Relaxed structures from a DFT study of I on P's site in free-standing monolayer phosphorene

They can include metastable forms and reference structures, such as a clean host or a free molecule. Learned potentials proposed many of the starting structures, and made any amorphous part.

A slab (IP143, charge -2), relaxed in HSE06:
144
Lattice="19.7035 0 0 0 27.4992 0 0 0 18" pbc="T T F"
P 17.96 2.867 6.392
P 14.747 2.768 6.646
P 19.686 4.221 6.601
P 16.315 4.318 6.584
P 11.442 2.714 6.727
P 13.067 4.196 6.709
P 5.047 25.479 6.726
P 9.936 27.054 6.749
P 13.23 27.104 6.733
P 16.53 27.2 6.736
P 8.141 2.669 6.793
P 9.77 4.157 6.781
P 11.448 7.292 6.806
P 14.731 7.301 6.776
P 18.031 7.258 6.81
P 16.401 8.743 6.825
P 13.089 8.769 6.833
P 8.286 21.001 6.844
P 11.585 21.026 6.847
P 3.343 22.543 6.847
P 6.651 22.486 6.821
P 9.929 22.475 6.812
P 13.218 22.51 6.824
P 16.502 22.545 6.84
P 0.057 22.552 6.846
P 8.31 25.571 6.775
P 11.602 25.615 6.764
P 1.712 25.681 6.775
P 14.916 25.688 6.775
P 18.211 25.785 6.848
P 3.446 27.03 6.802
P 6.646 27.003 6.756
P 0.15 27.24 6.752
P 1.376 2.535 6.877
P 6.438 4.078 6.873
P 1.63 7.227 6.855
P 4.869 7.21 6.884
P 8.16 7.249 6.858
P 3.258 8.705 6.884
P 6.503 8.691 6.887
P 9.789 8.738 6.856
P 19.695 8.702 6.852
P 1.644 11.846 6.884
P 4.923 11.85 6.894
P 18.066 11.848 6.87
P 8.2 11.854 6.886
P 11.486 11.858 6.879
P 14.778 11.853 6.869
P 0.006 13.317 6.887
P 3.284 13.318 6.895
P 6.561 13.323 6.895
P 9.844 13.324 6.889
P 13.136 13.321 6.883
P 16.426 13.318 6.882
P 11.533 16.443 6.885
P 14.82 16.445 6.884
P 1.675 16.457 6.889
P 4.954 16.457 6.89
P 8.241 16.453 6.888
P 18.1 16.452 6.887
P 0.035 17.926 6.88
P 3.316 17.928 6.88
P 6.6 17.923 6.878
P 9.893 17.913 6.879
P 13.179 17.911 6.875
P 16.459 17.918 6.878
P 1.695 21.08 6.864
P 4.973 21.055 6.856
P 14.872 21.062 6.857
P 18.132 21.071 6.861
P 4.839 2.542 6.991
P 3.112 3.897 7.057
P 0.418 1.188 8.515
P 18.099 2.219 8.551
P 14.849 1.989 8.745
P 9.932 0.392 8.814
P 13.239 0.482 8.782
P 16.584 0.601 8.793
P 8.235 1.794 8.84
P 11.54 1.889 8.795
P 16.367 4.913 8.754
P 19.614 4.866 8.768
P 13.097 4.962 8.805
P 14.749 6.412 8.823
P 5.029 24.831 8.848
P 3.279 0.219 8.852
P 6.643 0.288 8.853
P 6.514 4.911 8.938
P 9.814 4.947 8.867
P 1.54 6.355 8.911
P 8.154 6.395 8.919
P 11.453 6.422 8.86
P 18.009 6.371 8.866
P 9.828 9.543 8.938
P 13.113 9.544 8.924
P 16.402 9.527 8.919
P 19.686 9.52 8.935
P 11.472 11.015 8.946
P 14.767 11.004 8.935
P 18.049 10.994 8.937
P 0.051 18.779 8.947
P 3.328 18.779 8.947
P 6.613 18.768 8.946
P 9.914 18.751 8.948
P 13.201 18.761 8.942
P 16.477 18.768 8.946
P 4.976 20.245 8.938
P 8.273 20.222 8.933
P 11.557 20.224 8.932
P 14.839 20.238 8.936
P 18.113 20.246 8.94
P 1.69 20.253 8.942
P 6.649 23.326 8.884
P 9.953 23.334 8.871
P 0.075 23.432 8.904
P 3.342 23.411 8.908
P 13.246 23.389 8.877
P 16.521 23.433 8.898
P 8.301 24.785 8.864
P 11.58 24.822 8.85
P 1.714 24.908 8.874
P 14.87 24.883 8.864
P 18.152 24.921 8.914
P 4.915 1.63 9.006
P 3.185 4.888 9.044
P 4.846 6.353 8.954
P 3.264 9.533 8.959
P 6.54 9.534 8.959
P 1.619 10.996 8.953
P 4.905 11.007 8.965
P 8.183 11.006 8.953
P 0.018 14.149 8.963
P 13.155 14.146 8.959
P 16.441 14.144 8.959
P 3.298 14.156 8.967
P 6.581 14.158 8.967
P 9.865 14.154 8.963
P 1.657 15.624 8.964
P 4.94 15.628 8.966
P 8.227 15.627 8.964
P 11.516 15.617 8.96
P 14.801 15.614 8.959
P 18.081 15.618 8.961
I 17.943 1.857 11.608

A slab (IP143, charge -2), relaxed in HSE06:
144
Lattice="19.7035 0 0 0 27.4992 0 0 0 18" pbc="T T F"
P 14.787 2.826 6.833
P 16.356 4.391 6.841
P 1.646 16.449 6.848
P 4.925 16.444 6.844
P 8.217 16.429 6.836
P 11.503 16.428 6.835
P 14.793 16.441 6.841
P 18.071 16.448 6.846
P 0.007 17.92 6.843
P 3.288 17.918 6.843
P 6.578 17.902 6.833
P 9.861 17.896 6.825
P 13.144 17.901 6.83
P 16.43 17.916 6.838
P 4.951 21 6.846
P 8.234 21.014 6.84
P 11.529 21.014 6.832
P 14.808 21.013 6.834
P 6.588 22.478 6.848
P 9.883 22.476 6.836
P 13.169 22.485 6.832
P 13.196 27.075 6.849
P 11.472 2.751 6.876
P 17.986 2.859 6.875
P 9.799 4.189 6.929
P 13.1 4.233 6.89
P 4.891 7.26 6.943
P 8.176 7.289 6.921
P 11.465 7.316 6.897
P 14.73 7.302 6.901
P 3.244 8.721 6.937
P 6.525 8.743 6.91
P 16.407 8.733 6.907
P 19.685 8.712 6.932
P 9.811 8.767 6.902
P 13.101 8.794 6.897
P 1.629 11.851 6.879
P 4.909 11.859 6.875
P 8.193 11.864 6.867
P 11.478 11.863 6.869
P 14.769 11.856 6.866
P 18.053 11.851 6.873
P 3.267 13.325 6.864
P 6.55 13.33 6.859
P 9.837 13.332 6.856
P 13.128 13.326 6.855
P 16.414 13.323 6.859
P 19.693 13.321 6.864
P 1.659 21.05 6.871
P 18.094 21.049 6.862
P 0.025 22.529 6.872
P 3.326 22.492 6.909
P 16.439 22.5 6.882
P 1.661 25.639 6.903
P 8.243 25.598 6.883
P 11.543 25.613 6.854
P 14.875 25.647 6.889
P 18.168 25.683 6.9
P 9.887 27.07 6.874
P 16.509 27.133 6.91
P 8.171 2.706 6.974
P 6.49 4.136 7.024
P 1.617 7.235 6.985
P 18.04 7.246 6.964
P 4.909 25.658 6.997
P 3.272 27.13 7.04
P 6.602 27.063 6.98
P 4.9 2.612 7.145
P 0.03 4.178 7.103
P 3.154 3.952 7.224
P 1.452 2.52 7.486
P 0.074 26.989 7.543
P 9.928 0.397 8.949
P 13.202 0.461 8.892
P 16.527 0.561 8.944
P 11.536 1.882 8.926
P 14.828 1.931 8.892
P 18.088 2.072 8.865
P 3.278 14.164 8.934
P 6.562 14.164 8.93
P 9.847 14.159 8.929
P 13.136 14.159 8.926
P 16.419 14.16 8.93
P 19.7 14.163 8.934
P 1.638 15.632 8.928
P 4.921 15.632 8.925
P 8.208 15.629 8.919
P 11.493 15.625 8.918
P 14.779 15.628 8.921
P 18.06 15.631 8.926
P 0.013 18.738 8.923
P 3.297 18.737 8.922
P 6.589 18.714 8.911
P 9.873 18.72 8.9
P 13.155 18.722 8.905
P 16.437 18.741 8.915
P 1.655 20.208 8.939
P 4.954 20.189 8.921
P 8.23 20.184 8.912
P 11.514 20.188 8.906
P 14.789 20.201 8.911
P 18.08 20.211 8.934
P 6.611 23.278 8.933
P 9.904 23.287 8.913
P 13.18 23.31 8.909
P 0.021 23.363 8.944
P 8.257 24.739 8.94
P 1.712 24.773 8.939
P 11.535 24.765 8.917
P 14.824 24.769 8.949
P 18.062 24.81 8.936
P 8.28 1.841 9.031
P 9.829 5.026 8.998
P 13.1 5.029 8.976
P 16.363 5.002 8.98
P 4.898 6.493 9.037
P 8.185 6.488 9.006
P 11.464 6.497 8.974
P 14.737 6.5 8.98
P 3.266 9.59 8.993
P 6.543 9.595 8.975
P 9.827 9.604 8.972
P 13.106 9.606 8.971
P 16.395 9.583 8.975
P 19.683 9.582 8.99
P 18.041 11.049 8.959
P 1.62 11.052 8.966
P 4.903 11.063 8.961
P 8.182 11.066 8.952
P 11.466 11.078 8.957
P 14.762 11.061 8.952
P 3.331 23.223 9.006
P 16.435 23.27 8.97
P 4.952 24.714 9.028
P 6.704 0.318 9.068
P 6.541 5.024 9.068
P 1.602 6.488 9.091
P 17.99 6.494 9.067
P 3.381 0.344 9.194
P 5.059 1.754 9.188
P 3.258 5.037 9.183
P 19.637 5.028 9.16
P 2.069 2.067 9.642
I 0.54 0.893 11.175

A slab (IP143), relaxed in rev-vdW-DF2:
144
Lattice="19.8523 0 0 0 27.2467 0 0 0 18" pbc="T T F"
P 1.582 2.754 6.704
P 3.404 26.653 6.72
P 1.661 25.275 6.843
P 4.895 2.701 6.901
P 5.077 25.196 6.874
P 6.644 26.785 6.911
P 8.234 2.666 7.018
P 3.245 4.201 7.018
P 6.582 4.17 7.018
P 1.648 20.849 7.039
P 4.99 20.804 7.02
P 8.329 20.799 7.045
P 3.335 22.306 7.017
P 6.666 22.281 7.014
P 8.336 25.336 7.011
P 0.274 27.016 6.956
P 9.906 4.15 7.107
P 1.621 7.17 7.141
P 4.925 7.176 7.093
P 8.24 7.183 7.099
P 11.553 7.182 7.122
P 14.872 7.17 7.146
P 3.274 8.669 7.101
P 6.579 8.67 7.102
P 9.897 8.677 7.102
P 13.215 8.67 7.114
P 19.815 8.653 7.136
P 1.643 11.73 7.096
P 4.954 11.736 7.084
P 8.262 11.734 7.087
P 11.574 11.728 7.095
P 14.885 11.723 7.11
P 18.19 11.724 7.112
P 3.297 13.226 7.082
P 6.61 13.23 7.078
P 9.922 13.225 7.083
P 13.233 13.218 7.093
P 16.539 13.218 7.098
P 19.841 13.221 7.092
P 1.656 16.286 7.066
P 4.972 16.286 7.059
P 8.293 16.288 7.067
P 11.607 16.291 7.079
P 14.905 16.288 7.087
P 18.203 16.288 7.083
P 0.004 17.781 7.067
P 3.314 17.778 7.052
P 6.633 17.777 7.056
P 9.952 17.781 7.071
P 13.26 17.788 7.081
P 16.555 17.785 7.085
P 11.648 20.857 7.079
P 14.949 20.904 7.11
P 18.201 20.867 7.087
P 9.969 22.319 7.057
P -0.002 22.355 7.073
P 13.285 22.377 7.111
P 16.595 22.408 7.117
P 11.647 25.391 7.116
P 9.959 26.858 7.066
P 11.557 2.654 7.172
P 13.229 4.134 7.212
P 19.714 4.119 7.186
P 18.171 7.149 7.186
P 16.534 8.657 7.153
P 15.012 25.539 7.249
P 13.26 26.932 7.233
P 18.341 25.703 7.349
P 14.828 2.582 7.369
P 16.572 3.953 7.396
P 16.62 27.115 7.404
P 18.264 2.489 7.684
P 1.285 1.327 8.444
P 3.206 0.233 8.795
P 6.489 0.342 9.026
P 4.794 1.808 8.965
P 1.715 24.639 9.032
P 5.012 24.58 9.047
P 8.135 1.846 9.121
P 3.341 23.117 9.122
P 6.649 23.073 9.132
P 8.29 24.577 9.146
P 9.808 0.371 9.191
P 3.261 4.851 9.194
P 6.573 4.874 9.169
P 9.875 4.917 9.236
P 4.915 6.354 9.209
P 8.208 6.392 9.218
P 3.295 9.464 9.223
P 6.594 9.463 9.222
P 9.9 9.465 9.223
P 13.214 9.464 9.235
P 19.84 9.467 9.248
P 1.643 10.959 9.225
P 4.945 10.961 9.212
P 8.248 10.959 9.214
P 11.559 10.956 9.222
P 14.869 10.96 9.241
P 18.186 10.96 9.244
P 0.004 14.02 9.211
P 3.31 14.023 9.201
P 6.618 14.024 9.198
P 9.929 14.019 9.203
P 13.238 14.012 9.213
P 16.547 14.016 9.217
P 1.656 15.516 9.195
P 4.964 15.517 9.188
P 8.277 15.515 9.193
P 11.588 15.509 9.204
P 14.893 15.507 9.212
P 18.201 15.511 9.209
P 0.02 18.576 9.187
P 3.321 18.573 9.17
P 6.636 18.563 9.177
P 9.961 18.564 9.194
P 13.271 18.58 9.203
P 16.567 18.572 9.21
P 1.672 20.07 9.166
P 4.982 20.06 9.156
P 8.3 20.051 9.177
P 11.612 20.066 9.2
P 14.925 20.076 9.22
P 18.219 20.067 9.205
P 0.071 23.148 9.192
P 9.949 23.089 9.183
P 13.282 23.132 9.243
P 11.595 24.595 9.23
P 11.444 1.874 9.297
P 0.025 4.901 9.298
P 13.187 4.959 9.315
P 1.664 6.406 9.27
P 11.516 6.432 9.256
P 18.202 6.4 9.327
P 14.845 6.459 9.285
P 16.527 9.469 9.264
P 16.632 23.188 9.252
P 14.939 24.638 9.318
P 13.081 0.362 9.38
P 16.492 4.973 9.43
P 18.305 24.676 9.362
P 14.686 1.892 9.505
P 16.407 0.486 9.585
P 17.819 2.187 9.947
I 19.452 0.842 11.296

A slab (IP143, charge -1, net moment 1 μB), relaxed in rev-vdW-DF2:
144
Lattice="19.8523 0 0 0 27.2467 0 0 0 18" pbc="T T F"
P 18.121 2.817 6.744
P 1.451 2.641 6.806
P 19.816 4.273 6.77
P 14.858 2.718 6.909
P 16.444 4.285 6.865
P 4.867 2.551 7.029
P 8.213 2.617 7.002
P 11.539 2.655 6.984
P 6.517 4.075 7.015
P 9.859 4.127 6.995
P 13.17 4.172 6.958
P 1.642 7.206 6.995
P 4.908 7.166 7.033
P 8.223 7.18 7.037
P 11.534 7.215 7.013
P 14.842 7.238 6.992
P 18.165 7.225 6.985
P 3.292 8.695 7.049
P 13.181 8.724 7.039
P 16.512 8.72 7.029
P 19.837 8.698 7.028
P 1.701 25.318 6.963
P 5.048 25.269 6.994
P 8.332 25.351 7.045
P 11.651 25.377 7.047
P 3.382 26.771 6.987
P 6.654 26.814 7.012
P 0.16 26.911 6.964
P 9.976 26.854 7.028
P 13.308 26.874 7.014
P 16.643 26.915 7.012
P 3.177 4.005 7.057
P 6.562 8.659 7.066
P 9.867 8.689 7.053
P 1.647 11.748 7.082
P 4.953 11.749 7.092
P 8.253 11.747 7.092
P 11.561 11.748 7.091
P 14.877 11.747 7.083
P 18.191 11.747 7.077
P 3.301 13.241 7.106
P 6.605 13.244 7.11
P 9.909 13.24 7.109
P 13.222 13.238 7.105
P 16.536 13.239 7.101
P 19.847 13.24 7.1
P 1.667 16.292 7.12
P 4.976 16.294 7.121
P 8.288 16.292 7.124
P 11.599 16.287 7.124
P 14.907 16.285 7.124
P 18.214 16.289 7.123
P 0.015 17.785 7.121
P 3.322 17.787 7.117
P 6.634 17.785 7.119
P 9.948 17.781 7.123
P 13.256 17.779 7.121
P 16.561 17.78 7.124
P 1.678 20.842 7.111
P 5.001 20.82 7.099
P 8.325 20.811 7.103
P 11.637 20.833 7.11
P 14.943 20.848 7.113
P 18.235 20.833 7.117
P 0.024 22.335 7.107
P 3.349 22.318 7.08
P 6.668 22.303 7.078
P 9.975 22.313 7.084
P 13.287 22.334 7.094
P 16.599 22.341 7.091
P 14.988 25.402 7.058
P 18.332 25.476 7.162
P 0.673 1.174 8.647
P 18.339 2.128 8.865
P 14.964 1.98 9.044
P 16.498 4.916 9.033
P 19.808 4.873 8.969
P 3.192 0.228 9.08
P 6.585 0.347 9.136
P 9.95 0.399 9.142
P 13.318 0.458 9.113
P 16.715 0.566 9.065
P 4.834 1.755 9.132
P 8.24 1.853 9.126
P 11.603 1.907 9.114
P 6.55 4.854 9.135
P 9.882 4.892 9.121
P 13.198 4.924 9.091
P 4.882 6.329 9.146
P 1.596 6.368 9.101
P 8.204 6.359 9.144
P 11.53 6.398 9.121
P 14.852 6.418 9.096
P 18.171 6.384 9.088
P 1.709 24.645 9.13
P 3.214 4.838 9.163
P 3.287 9.443 9.188
P 6.583 9.436 9.196
P 9.893 9.444 9.187
P 16.522 9.445 9.172
P 19.834 9.438 9.172
P 13.205 9.451 9.178
P 1.633 10.934 9.197
P 4.94 10.939 9.208
P 8.237 10.932 9.204
P 11.547 10.942 9.204
P 14.868 10.94 9.197
P 18.183 10.935 9.19
P 0.004 14.004 9.234
P 3.31 14.01 9.237
P 6.617 14.013 9.239
P 9.924 14.008 9.238
P 13.237 14 9.235
P 16.548 14 9.233
P 1.656 15.502 9.243
P 4.963 15.506 9.244
P 8.274 15.506 9.246
P 11.586 15.497 9.245
P 14.895 15.493 9.244
P 18.203 15.496 9.244
P 0.028 18.574 9.245
P 3.332 18.575 9.24
P 6.644 18.572 9.241
P 9.962 18.567 9.244
P 13.272 18.572 9.241
P 16.571 18.567 9.247
P 1.681 20.071 9.24
P 4.99 20.068 9.233
P 8.307 20.06 9.235
P 11.617 20.064 9.238
P 14.926 20.068 9.241
P 18.224 20.064 9.246
P 0.055 23.15 9.221
P 3.349 23.133 9.187
P 6.665 23.107 9.189
P 9.987 23.125 9.195
P 13.305 23.154 9.203
P 16.611 23.156 9.206
P 5.017 24.614 9.151
P 8.32 24.602 9.179
P 11.637 24.63 9.179
P 14.962 24.652 9.191
P 18.261 24.658 9.271
I 0.102 0.365 11.256

A slab (IP143, charge -2), relaxed in rev-vdW-DF2:
144
Lattice="19.8523 0 0 0 27.2467 0 0 0 18" pbc="T T F"
P 18.269 2.735 6.697
P 16.444 26.642 6.707
P 18.191 25.273 6.83
P 14.951 2.693 6.877
P 14.774 25.185 6.857
P 13.207 26.771 6.888
P 11.616 2.658 6.983
P 13.267 4.161 6.984
P 16.604 4.189 6.986
P 13.242 13.224 7.05
P 11.561 16.283 7.047
P 14.879 16.28 7.043
P 13.219 17.77 7.04
P 16.538 17.768 7.042
P 11.526 20.79 7.03
P 14.862 20.797 7.007
P 18.204 20.842 7.03
P 9.887 22.307 7.039
P 13.187 22.271 7
P 16.516 22.296 7.01
P 11.516 25.324 6.986
P 9.894 26.844 7.037
P 19.581 27.012 6.951
P 8.297 2.647 7.131
P 9.946 4.141 7.066
P 4.987 7.163 7.107
P 8.303 7.177 7.079
P 11.611 7.178 7.057
P 14.925 7.17 7.061
P 18.234 7.164 7.107
P 0.043 8.643 7.101
P 3.326 8.648 7.115
P 6.641 8.661 7.074
P 9.956 8.671 7.062
P 13.271 8.663 7.062
P 16.579 8.659 7.067
P 1.668 11.719 7.083
P 4.973 11.718 7.076
P 8.282 11.726 7.059
P 11.59 11.731 7.054
P 14.897 11.732 7.056
P 18.211 11.725 7.069
P 0.015 13.213 7.069
P 3.32 13.211 7.073
P 6.623 13.213 7.064
P 9.932 13.221 7.053
P 16.556 13.218 7.057
P 1.653 16.281 7.066
P 4.952 16.283 7.068
P 8.25 16.287 7.058
P 18.197 16.279 7.052
P -0.002 17.771 7.058
P 3.301 17.777 7.073
P 6.597 17.78 7.065
P 9.904 17.775 7.053
P 8.209 20.847 7.063
P 1.653 20.858 7.076
P 4.908 20.894 7.094
P 0.003 22.344 7.067
P 3.261 22.395 7.106
P 6.572 22.365 7.093
P 8.207 25.382 7.088
P 0.143 4.104 7.154
P 6.629 4.129 7.17
P 1.689 7.143 7.151
P 4.848 25.526 7.221
P 6.596 26.921 7.203
P 5.032 2.578 7.319
P 1.518 25.692 7.326
P 3.293 3.951 7.356
P 3.242 27.101 7.373
P 1.608 2.489 7.629
P 18.559 1.318 8.446
P 16.637 0.228 8.789
P 13.357 0.336 9.016
P 15.049 1.802 8.952
P 14.838 24.573 9.046
P 18.138 24.634 9.025
P 11.713 1.838 9.102
P 13.275 4.871 9.148
P 13.204 23.068 9.132
P 16.51 23.114 9.124
P 11.562 24.568 9.141
P 10.043 0.366 9.178
P 16.59 4.847 9.165
P 9.977 4.912 9.211
P 14.933 6.346 9.188
P 8.339 6.425 9.231
P 11.641 6.386 9.193
P 18.193 6.397 9.243
P 0.017 9.458 9.224
P 3.333 9.46 9.24
P 6.643 9.454 9.213
P 9.952 9.457 9.202
P 13.255 9.455 9.197
P 16.559 9.455 9.198
P 1.673 10.947 9.224
P 4.991 10.949 9.22
P 8.295 10.945 9.201
P 14.906 10.948 9.193
P 18.212 10.946 9.206
P 11.602 10.95 9.194
P -0.001 14.007 9.2
P 3.312 14.004 9.207
P 6.62 14.001 9.203
P 9.925 14.009 9.193
P 13.233 14.013 9.186
P 16.542 14.01 9.189
P 1.655 15.495 9.201
P 4.966 15.494 9.204
P 8.267 15.498 9.197
P 11.576 15.503 9.188
P 14.888 15.503 9.182
P 18.197 15.5 9.188
P 3.29 18.563 9.21
P 6.588 18.571 9.204
P 9.895 18.555 9.194
P 13.216 18.556 9.177
P 16.529 18.563 9.171
P 19.834 18.566 9.188
P 11.554 20.041 9.178
P 1.636 20.055 9.203
P 4.934 20.064 9.218
P 8.245 20.056 9.201
P 14.87 20.05 9.155
P 18.18 20.058 9.165
P 6.576 23.126 9.238
P 9.904 23.083 9.18
P 19.783 23.145 9.19
P 3.226 23.183 9.249
P 8.261 24.588 9.221
P 8.411 1.868 9.276
P 19.835 4.895 9.271
P 6.671 4.953 9.291
P 1.658 6.393 9.303
P 5.02 6.458 9.264
P 4.92 24.631 9.305
P 1.552 24.671 9.347
P 6.776 0.36 9.364
P 3.373 4.975 9.409
P 5.175 1.892 9.475
P 3.46 0.486 9.566
P 2.055 2.182 9.913
I 0.416 0.842 11.303
